Relaxed surfaces of CuAg9 (C2/m)

Miller indices refer to the conventional cell with roughly a = 14.6 Å, b = 4.1 Å, c = 5.7 Å, beta = 101.3°. A slab's termination, or an adsorbate's site, needn't be the most stable one. Unless it was free, the lattice is the bulk crystal's, which may come from another functional.

A (11-2) slab (36 Ag and 4 Cu atoms), relaxed in r2SCAN:
40
Lattice="7.6048 0 0 3.1829 9.3896 0 0 0 21.4911" pbc="T T F"
Ag 4.92 0.914 7.217
Ag 4.321 3.747 7.22
Ag 6.485 5.631 7.207
Ag 3.733 6.602 7.223
Ag 8.66 7.529 7.22
Ag 5.86 8.461 7.208
Ag 2.111 1.847 7.265
Ag 7.076 2.755 7.264
Ag 1.587 4.65 7.279
Cu 3.171 9.356 7.445
Ag 1.613 0.309 9.576
Ag 6.538 1.236 9.576
Ag 3.754 2.179 9.568
Cu 1.067 3.095 9.589
Ag 5.988 4.026 9.57
Ag 3.195 4.969 9.609
Ag 8.14 5.886 9.605
Ag 5.395 6.845 9.571
Ag 2.654 7.773 9.602
Ag 7.532 8.739 9.566
Ag 3.28 0.567 11.925
Ag 0.554 1.533 11.889
Ag 5.417 2.46 11.92
Ag 2.673 3.42 11.886
Ag 7.618 4.337 11.882
Ag 4.825 5.28 11.921
Cu 2.141 6.211 11.902
Ag 7.059 7.127 11.923
Ag 4.275 8.07 11.915
Ag 9.2 8.997 11.915
Cu 3.22 9.34 14.046
Ag 1.621 4.656 14.212
Ag 3.737 6.551 14.228
Ag 8.702 7.459 14.226
Ag 4.953 0.845 14.283
Ag 2.152 1.777 14.271
Ag 7.08 2.704 14.268
Ag 4.328 3.675 14.284
Ag 6.492 5.559 14.272
Ag 5.893 8.392 14.274

A (11-2) slab with H2O added as an adsorbate (36 Ag, 4 Cu, 2 H and 1 O atoms), relaxed in r2SCAN with the first 20 atoms held:
43
Lattice="7.6048 0 0 3.1829 9.3896 0 0 0 21.4911" pbc="T T F"
Ag 4.92 0.914 5.967
Ag 2.111 1.847 6.015
Ag 7.076 2.755 6.014
Ag 4.321 3.747 5.97
Ag 1.587 4.65 6.029
Ag 6.485 5.631 5.957
Ag 3.733 6.602 5.973
Ag 8.66 7.529 5.97
Ag 5.86 8.461 5.958
Cu 3.171 9.356 6.195
Ag 1.613 0.309 8.326
Ag 6.538 1.236 8.326
Ag 3.754 2.179 8.318
Cu 1.067 3.095 8.339
Ag 5.988 4.026 8.32
Ag 5.395 6.845 8.321
Ag 7.532 8.739 8.316
Ag 3.195 4.969 8.359
Ag 8.14 5.886 8.355
Ag 2.654 7.773 8.352
Ag 2.657 3.417 10.636
Ag 7.61 4.332 10.63
Ag 3.263 0.558 10.669
Ag 0.533 1.51 10.672
Ag 5.401 2.457 10.666
Ag 4.819 5.273 10.667
Cu 2.127 6.204 10.66
Ag 7.042 7.12 10.662
Ag 4.25 8.074 10.696
Ag 9.198 8.994 10.692
Cu 3.209 9.334 12.897
Ag 4.91 0.857 13.017
Ag 2.15 1.792 13.003
Ag 7.046 2.735 12.999
Ag 4.314 3.676 13.044
Ag 1.596 4.649 12.968
Ag 6.466 5.561 13.029
Ag 3.717 6.514 12.96
Ag 8.665 7.433 12.959
Ag 5.902 8.38 13.012
O 3.168 9.298 15.127
H 10.328 8.465 15.337
H 6.956 0.6 15.361

A (11-2) slab with H2O added as an adsorbate (36 Ag, 4 Cu, 2 H and 1 O atoms), relaxed in r2SCAN with the first 20 atoms held:
43
Lattice="7.6048 0 0 3.1829 9.3896 0 0 0 21.4911" pbc="T T F"
Ag 4.92 0.914 5.967
Ag 2.111 1.847 6.015
Ag 7.076 2.755 6.014
Ag 4.321 3.747 5.97
Ag 1.587 4.65 6.029
Ag 6.485 5.631 5.957
Ag 3.733 6.602 5.973
Ag 8.66 7.529 5.97
Ag 5.86 8.461 5.958
Cu 3.171 9.356 6.195
Ag 1.613 0.309 8.326
Ag 6.538 1.236 8.326
Ag 3.754 2.179 8.318
Cu 1.067 3.095 8.339
Ag 5.988 4.026 8.32
Ag 5.395 6.845 8.321
Ag 7.532 8.739 8.316
Ag 3.195 4.969 8.359
Ag 8.14 5.886 8.355
Ag 2.654 7.773 8.352
Ag 0.538 1.533 10.639
Ag 2.661 3.421 10.637
Ag 7.608 4.336 10.634
Ag 3.264 0.558 10.695
Ag 5.404 2.46 10.673
Ag 4.815 5.278 10.67
Cu 2.125 6.209 10.657
Ag 7.037 7.131 10.694
Ag 4.266 8.075 10.683
Ag 9.184 8.991 10.663
Cu 3.177 9.361 12.791
Ag 4.941 0.855 13.029
Ag 2.128 1.793 13.007
Ag 7.062 2.708 13.026
Ag 4.308 3.68 13.037
Ag 1.597 4.661 12.966
Ag 6.473 5.55 13.016
Ag 3.712 6.536 12.958
Ag 8.693 7.465 12.977
Ag 5.88 8.395 13.064
O 5.41 8.369 15.599
H 4.627 8.934 15.589
H 5.059 7.479 15.722

A (11-2) slab with NH3 added as an adsorbate (36 Ag, 4 Cu, 3 H and 1 N atoms), relaxed in r2SCAN with the first 20 atoms held:
44
Lattice="7.6048 0 0 3.1829 9.3896 0 0 0 21.4911" pbc="T T F"
Ag 4.92 0.914 5.967
Ag 2.111 1.847 6.015
Ag 7.076 2.755 6.014
Ag 4.321 3.747 5.97
Ag 1.587 4.65 6.029
Ag 6.485 5.631 5.957
Ag 3.733 6.602 5.973
Ag 8.66 7.529 5.97
Ag 5.86 8.461 5.958
Cu 3.171 9.356 6.195
Ag 1.613 0.309 8.326
Ag 6.538 1.236 8.326
Ag 3.754 2.179 8.318
Cu 1.067 3.095 8.339
Ag 5.988 4.026 8.32
Ag 5.395 6.845 8.321
Ag 7.532 8.739 8.316
Ag 3.195 4.969 8.359
Ag 8.14 5.886 8.355
Ag 2.654 7.773 8.352
Ag 2.654 3.415 10.631
Ag 7.61 4.328 10.628
Ag 3.26 0.554 10.66
Ag 0.527 1.497 10.686
Ag 5.4 2.455 10.668
Ag 4.818 5.273 10.664
Cu 2.127 6.203 10.663
Ag 7.04 7.117 10.656
Ag 4.242 8.078 10.709
Ag 9.203 8.994 10.708
Ag 4.893 0.86 13.016
Ag 2.158 1.794 12.995
Ag 7.04 2.744 12.996
Ag 1.595 4.641 12.97
Ag 6.462 5.559 13.034
Ag 3.719 6.499 12.961
Ag 8.656 7.419 12.956
Ag 5.911 8.374 13.006
Cu 3.192 9.324 12.979
Ag 4.312 3.676 13.051
N 3.172 9.314 15.074
H 0.921 0.076 15.446
H 6.991 0.656 15.437
H 10.44 8.425 15.429

A (11-2) slab with NH3 added as an adsorbate (36 Ag, 4 Cu, 3 H and 1 N atoms), relaxed in r2SCAN with the first 20 atoms held:
44
Lattice="7.6048 0 0 3.1829 9.3896 0 0 0 21.4911" pbc="T T F"
Ag 4.92 0.914 5.967
Ag 2.111 1.847 6.015
Ag 7.076 2.755 6.014
Ag 4.321 3.747 5.97
Ag 1.587 4.65 6.029
Ag 6.485 5.631 5.957
Ag 3.733 6.602 5.973
Ag 8.66 7.529 5.97
Ag 5.86 8.461 5.958
Cu 3.171 9.356 6.195
Ag 1.613 0.309 8.326
Ag 6.538 1.236 8.326
Ag 3.754 2.179 8.318
Cu 1.067 3.095 8.339
Ag 5.988 4.026 8.32
Ag 5.395 6.845 8.321
Ag 7.532 8.739 8.316
Ag 3.195 4.969 8.359
Ag 8.14 5.886 8.355
Ag 2.654 7.773 8.352
Ag 0.538 1.534 10.636
Ag 2.647 3.424 10.624
Ag 3.264 0.573 10.673
Ag 5.399 2.463 10.669
Ag 7.586 4.352 10.665
Ag 4.821 5.285 10.701
Cu 2.118 6.211 10.658
Ag 7.033 7.119 10.703
Ag 4.254 8.073 10.665
Ag 9.182 9.003 10.664
Cu 3.195 9.35 12.809
Ag 4.918 0.853 13.036
Ag 2.12 1.793 13.026
Ag 7.053 2.689 13.001
Ag 4.289 3.666 13.017
Ag 1.615 4.667 12.951
Ag 3.696 6.573 12.969
Ag 8.685 7.485 12.968
Ag 5.85 8.427 13.01
Ag 6.462 5.574 13.101
N 6.464 5.561 15.507
H 6.986 4.766 15.855
H 5.518 5.501 15.863
H 6.889 6.405 15.873

A (510) slab (36 Ag and 4 Cu atoms), relaxed in r2SCAN:
40
Lattice="5.7651 0 0 -1.3774 12.3905 0 0 0 21.5026" pbc="T T F"
Ag 0.066 4.966 7.198
Ag 2.989 4.967 7.209
Ag 1.543 7.493 7.198
Ag 4.419 7.506 7.199
Ag 0.111 9.999 7.232
Ag 0.017 0.109 7.299
Ag 2.98 0.107 7.294
Ag 1.515 2.531 7.25
Ag 2.993 10.026 7.288
Cu 4.397 2.544 7.454
Ag 0.103 6.707 9.543
Ag 0.062 1.705 9.606
Ag 2.986 1.702 9.605
Ag 1.536 4.215 9.579
Ag 4.415 4.211 9.571
Ag 2.988 6.73 9.578
Ag 1.585 9.197 9.608
Ag 4.408 9.204 9.615
Ag 0.132 11.647 9.595
Cu 3.014 11.651 9.612
Ag 4.41 0.906 11.924
Ag 0.097 3.421 11.924
Ag 2.983 3.425 11.931
Ag 1.571 5.931 11.897
Ag 4.412 5.934 11.898
Ag 0.124 8.38 11.908
Cu 3.007 8.375 11.89
Ag 1.613 10.823 11.888
Ag 4.435 10.83 11.895
Ag 1.53 0.929 11.959
Cu 3.001 5.092 14.049
Ag 1.616 7.527 14.204
Ag 4.418 7.529 14.208
Ag 3.028 10 14.215
Ag 0.09 0.143 14.304
Ag 2.979 0.13 14.304
Ag 1.566 2.67 14.305
Ag 4.409 2.669 14.293
Ag 0.118 5.105 14.252
Ag 0.145 10.028 14.27

A (510) slab with H2O added as an adsorbate (72 Ag, 8 Cu, 2 H and 1 O atoms), relaxed in r2SCAN with the first 40 atoms held:
83
Lattice="11.5302 0 0 -1.3774 12.3905 0 0 0 21.5026" pbc="T T F"
Ag 0.066 4.966 5.948
Ag 5.832 4.966 5.948
Ag 1.543 7.493 5.948
Ag 4.419 7.506 5.949
Ag 7.308 7.493 5.948
Ag 10.184 7.506 5.949
Ag 0.017 0.109 6.049
Ag 2.98 0.107 6.044
Ag 5.782 0.109 6.049
Ag 8.745 0.107 6.044
Ag 1.515 2.531 6
Ag 7.28 2.531 6
Ag 2.989 4.967 5.959
Ag 8.754 4.967 5.959
Ag 0.111 9.999 5.982
Ag 2.993 10.026 6.038
Ag 5.876 9.999 5.982
Ag 8.758 10.026 6.038
Cu 4.397 2.544 6.204
Cu 10.162 2.544 6.204
Ag 1.536 4.215 8.329
Ag 4.415 4.211 8.321
Ag 7.301 4.215 8.329
Ag 10.18 4.211 8.321
Ag 0.103 6.707 8.293
Ag 2.988 6.73 8.328
Ag 5.868 6.707 8.293
Ag 8.753 6.73 8.328
Ag 0.132 11.647 8.345
Ag 5.897 11.647 8.345
Ag 0.062 1.705 8.356
Ag 2.986 1.702 8.355
Ag 5.827 1.705 8.356
Ag 8.751 1.702 8.355
Ag 1.585 9.197 8.358
Ag 4.408 9.204 8.365
Ag 7.351 9.197 8.358
Ag 10.173 9.204 8.365
Cu 3.014 11.651 8.362
Cu 8.779 11.651 8.362
Ag 7.341 5.937 10.641
Ag 10.178 5.94 10.64
Ag 0.121 8.381 10.648
Cu 3.008 8.377 10.638
Ag 5.896 8.382 10.646
Cu 8.774 8.379 10.643
Ag 1.614 10.822 10.638
Ag 4.435 10.829 10.645
Ag 7.379 10.826 10.636
Ag 10.201 10.832 10.643
Ag 1.532 0.928 10.699
Ag 4.41 0.905 10.668
Ag 7.296 0.931 10.706
Ag 10.176 0.91 10.673
Ag 0.097 3.424 10.666
Ag 2.984 3.443 10.708
Ag 5.865 3.424 10.672
Ag 8.75 3.429 10.681
Ag 1.583 5.926 10.669
Ag 4.405 5.928 10.672
Cu 8.766 5.098 12.794
Cu 3.009 5.093 12.889
Ag 7.38 7.537 12.945
Ag 1.603 7.56 12.931
Ag 4.428 7.565 12.929
Ag 0.084 0.138 13.048
Ag 2.974 0.13 13.043
Ag 5.857 0.138 13.048
Ag 8.742 0.132 13.045
Ag 1.541 2.647 13.029
Ag 4.424 2.644 13.022
Ag 7.335 2.667 13.05
Ag 10.171 2.666 13.041
Ag 0.082 5.104 12.981
Ag 5.914 5.11 12.984
Ag 10.182 7.537 12.95
Ag 0.139 10.035 13.016
Ag 3.025 10.013 12.969
Ag 5.913 10.037 13.014
Ag 8.791 10.005 12.959
O 2.979 5.141 15.117
H 2.095 4.834 15.361
H 2.996 6.078 15.356

A (510) slab with H2O added as an adsorbate (72 Ag, 8 Cu, 2 H and 1 O atoms), relaxed in r2SCAN with the first 40 atoms held:
83
Lattice="11.5302 0 0 -1.3774 12.3905 0 0 0 21.5026" pbc="T T F"
Ag 0.066 4.966 5.948
Ag 5.832 4.966 5.948
Ag 1.543 7.493 5.948
Ag 4.419 7.506 5.949
Ag 7.308 7.493 5.948
Ag 10.184 7.506 5.949
Ag 0.017 0.109 6.049
Ag 2.98 0.107 6.044
Ag 5.782 0.109 6.049
Ag 8.745 0.107 6.044
Ag 1.515 2.531 6
Ag 7.28 2.531 6
Ag 2.989 4.967 5.959
Ag 8.754 4.967 5.959
Ag 0.111 9.999 5.982
Ag 2.993 10.026 6.038
Ag 5.876 9.999 5.982
Ag 8.758 10.026 6.038
Cu 4.397 2.544 6.204
Cu 10.162 2.544 6.204
Ag 1.536 4.215 8.329
Ag 4.415 4.211 8.321
Ag 7.301 4.215 8.329
Ag 10.18 4.211 8.321
Ag 0.103 6.707 8.293
Ag 2.988 6.73 8.328
Ag 5.868 6.707 8.293
Ag 8.753 6.73 8.328
Ag 0.132 11.647 8.345
Ag 5.897 11.647 8.345
Ag 0.062 1.705 8.356
Ag 2.986 1.702 8.355
Ag 5.827 1.705 8.356
Ag 8.751 1.702 8.355
Ag 1.585 9.197 8.358
Ag 4.408 9.204 8.365
Ag 7.351 9.197 8.358
Ag 10.173 9.204 8.365
Cu 3.014 11.651 8.362
Cu 8.779 11.651 8.362
Ag 1.573 5.936 10.649
Ag 4.415 5.932 10.641
Ag 7.336 5.93 10.641
Ag 10.179 5.937 10.649
Cu 3.006 8.377 10.64
Cu 8.773 8.376 10.643
Ag 1.612 10.829 10.628
Ag 10.199 10.834 10.639
Ag 1.53 0.932 10.707
Ag 4.409 0.908 10.669
Ag 7.295 0.933 10.705
Ag 10.176 0.908 10.669
Ag 0.099 3.425 10.673
Ag 2.983 3.429 10.681
Ag 5.863 3.423 10.675
Ag 8.749 3.428 10.681
Ag 0.125 8.384 10.657
Ag 5.889 8.387 10.668
Ag 4.443 10.828 10.656
Ag 7.368 10.82 10.654
Cu 2.996 5.094 12.795
Cu 8.764 5.093 12.794
Ag 4.4 7.522 12.938
Ag 7.386 7.519 12.937
Ag 3.009 10 12.945
Ag 0.088 0.145 13.046
Ag 2.975 0.132 13.047
Ag 8.744 0.143 13.038
Ag 5.846 0.156 13.037
Ag 1.564 2.671 13.049
Ag 4.406 2.674 13.037
Ag 7.329 2.676 13.05
Ag 10.174 2.672 13.036
Ag 0.117 5.106 12.998
Ag 5.88 5.111 13
Ag 1.605 7.53 12.956
Ag 10.184 7.53 12.955
Ag 0.141 10.033 13.014
Ag 8.8 10 12.952
Ag 5.908 10.031 13.054
O 5.713 9.795 15.618
H 5.807 8.842 15.728
H 4.775 9.964 15.76

A (510) slab with NH3 added as an adsorbate (72 Ag, 8 Cu, 3 H and 1 N atoms), relaxed in r2SCAN with the first 40 atoms held:
84
Lattice="11.5302 0 0 -1.3774 12.3905 0 0 0 21.5026" pbc="T T F"
Ag 0.066 4.966 5.948
Ag 5.832 4.966 5.948
Ag 1.543 7.493 5.948
Ag 4.419 7.506 5.949
Ag 7.308 7.493 5.948
Ag 10.184 7.506 5.949
Ag 0.017 0.109 6.049
Ag 2.98 0.107 6.044
Ag 5.782 0.109 6.049
Ag 8.745 0.107 6.044
Ag 1.515 2.531 6
Ag 7.28 2.531 6
Ag 2.989 4.967 5.959
Ag 8.754 4.967 5.959
Ag 0.111 9.999 5.982
Ag 2.993 10.026 6.038
Ag 5.876 9.999 5.982
Ag 8.758 10.026 6.038
Cu 4.397 2.544 6.204
Cu 10.162 2.544 6.204
Ag 1.536 4.215 8.329
Ag 4.415 4.211 8.321
Ag 7.301 4.215 8.329
Ag 10.18 4.211 8.321
Ag 0.103 6.707 8.293
Ag 2.988 6.73 8.328
Ag 5.868 6.707 8.293
Ag 8.753 6.73 8.328
Ag 0.132 11.647 8.345
Ag 5.897 11.647 8.345
Ag 0.062 1.705 8.356
Ag 2.986 1.702 8.355
Ag 5.827 1.705 8.356
Ag 8.751 1.702 8.355
Ag 1.585 9.197 8.358
Ag 4.408 9.204 8.365
Ag 7.351 9.197 8.358
Ag 10.173 9.204 8.365
Cu 3.014 11.651 8.362
Cu 8.779 11.651 8.362
Ag 7.34 5.939 10.636
Ag 10.176 5.941 10.636
Ag 0.119 8.38 10.644
Cu 3.007 8.374 10.638
Ag 5.895 8.381 10.642
Cu 8.772 8.381 10.643
Ag 1.613 10.821 10.637
Ag 4.435 10.829 10.644
Ag 7.377 10.826 10.636
Ag 10.2 10.833 10.642
Ag 1.532 0.928 10.696
Ag 4.408 0.903 10.662
Ag 7.295 0.931 10.706
Ag 10.175 0.91 10.673
Ag 0.098 3.424 10.666
Ag 5.864 3.424 10.666
Ag 8.748 3.429 10.681
Ag 2.983 3.454 10.721
Ag 1.589 5.922 10.685
Ag 4.397 5.923 10.685
Cu 8.762 5.099 12.793
Ag 7.378 7.537 12.946
Ag 10.178 7.54 12.948
Ag 1.595 7.573 12.925
Ag 4.433 7.575 12.924
Ag 0.081 0.136 13.049
Ag 2.974 0.13 13.045
Ag 8.741 0.132 13.047
Ag 1.535 2.635 13.026
Ag 4.435 2.629 13.009
Ag 10.167 2.662 13.041
Ag 0.064 5.103 12.974
Cu 3 5.096 12.971
Ag 5.93 5.106 12.975
Ag 0.136 10.04 13.017
Ag 3.024 10.018 12.971
Ag 5.914 10.038 13.016
Ag 8.788 10.005 12.96
Ag 5.858 0.134 13.051
Ag 7.334 2.663 13.054
N 3.001 5.137 15.063
H 3.736 4.55 15.445
H 2.117 4.805 15.437
H 3.148 6.08 15.413

A (510) slab with NH3 added as an adsorbate (72 Ag, 8 Cu, 3 H and 1 N atoms), relaxed in r2SCAN with the first 40 atoms held:
84
Lattice="11.5302 0 0 -1.3774 12.3905 0 0 0 21.5026" pbc="T T F"
Ag 0.066 4.966 5.948
Ag 5.832 4.966 5.948
Ag 1.543 7.493 5.948
Ag 4.419 7.506 5.949
Ag 7.308 7.493 5.948
Ag 10.184 7.506 5.949
Ag 0.017 0.109 6.049
Ag 2.98 0.107 6.044
Ag 5.782 0.109 6.049
Ag 8.745 0.107 6.044
Ag 1.515 2.531 6
Ag 7.28 2.531 6
Ag 2.989 4.967 5.959
Ag 8.754 4.967 5.959
Ag 0.111 9.999 5.982
Ag 2.993 10.026 6.038
Ag 5.876 9.999 5.982
Ag 8.758 10.026 6.038
Cu 4.397 2.544 6.204
Cu 10.162 2.544 6.204
Ag 1.536 4.215 8.329
Ag 4.415 4.211 8.321
Ag 7.301 4.215 8.329
Ag 10.18 4.211 8.321
Ag 0.103 6.707 8.293
Ag 2.988 6.73 8.328
Ag 5.868 6.707 8.293
Ag 8.753 6.73 8.328
Ag 0.132 11.647 8.345
Ag 5.897 11.647 8.345
Ag 0.062 1.705 8.356
Ag 2.986 1.702 8.355
Ag 5.827 1.705 8.356
Ag 8.751 1.702 8.355
Ag 1.585 9.197 8.358
Ag 4.408 9.204 8.365
Ag 7.351 9.197 8.358
Ag 10.173 9.204 8.365
Cu 3.014 11.651 8.362
Cu 8.779 11.651 8.362
Ag 1.571 5.935 10.648
Ag 4.413 5.934 10.649
Ag 7.338 5.933 10.648
Ag 10.18 5.937 10.647
Cu 3.007 8.372 10.635
Ag 5.887 8.378 10.65
Cu 8.773 8.377 10.643
Ag 1.613 10.83 10.629
Ag 7.38 10.825 10.632
Ag 10.201 10.833 10.643
Ag 1.527 0.936 10.697
Ag 4.422 0.908 10.699
Ag 7.28 0.924 10.735
Ag 10.175 0.91 10.664
Ag 0.097 3.426 10.674
Ag 2.978 3.43 10.673
Ag 5.865 3.427 10.67
Ag 8.751 3.427 10.673
Ag 0.126 8.384 10.657
Ag 4.439 10.843 10.661
Cu 2.992 5.099 12.797
Cu 8.769 5.098 12.795
Ag 3.01 9.983 12.936
Ag 0.087 0.145 13.048
Ag 2.951 0.127 13.024
Ag 8.762 0.129 13.029
Ag 4.396 2.697 13.02
Ag 7.341 2.696 13.035
Ag 10.174 2.668 13.038
Ag 0.112 5.104 13
Ag 5.88 5.114 13.002
Ag 1.606 7.522 12.956
Ag 4.412 7.532 12.952
Ag 7.379 7.527 12.95
Ag 10.18 7.532 12.952
Ag 0.138 10.027 13.017
Ag 5.918 10.013 12.995
Ag 8.792 10.001 12.962
Ag 5.85 0.148 13.126
Ag 1.562 2.672 13.05
N 5.806 0.101 15.535
H 6.682 0.441 15.914
H 5.061 0.682 15.901
H 4.285 11.548 15.876
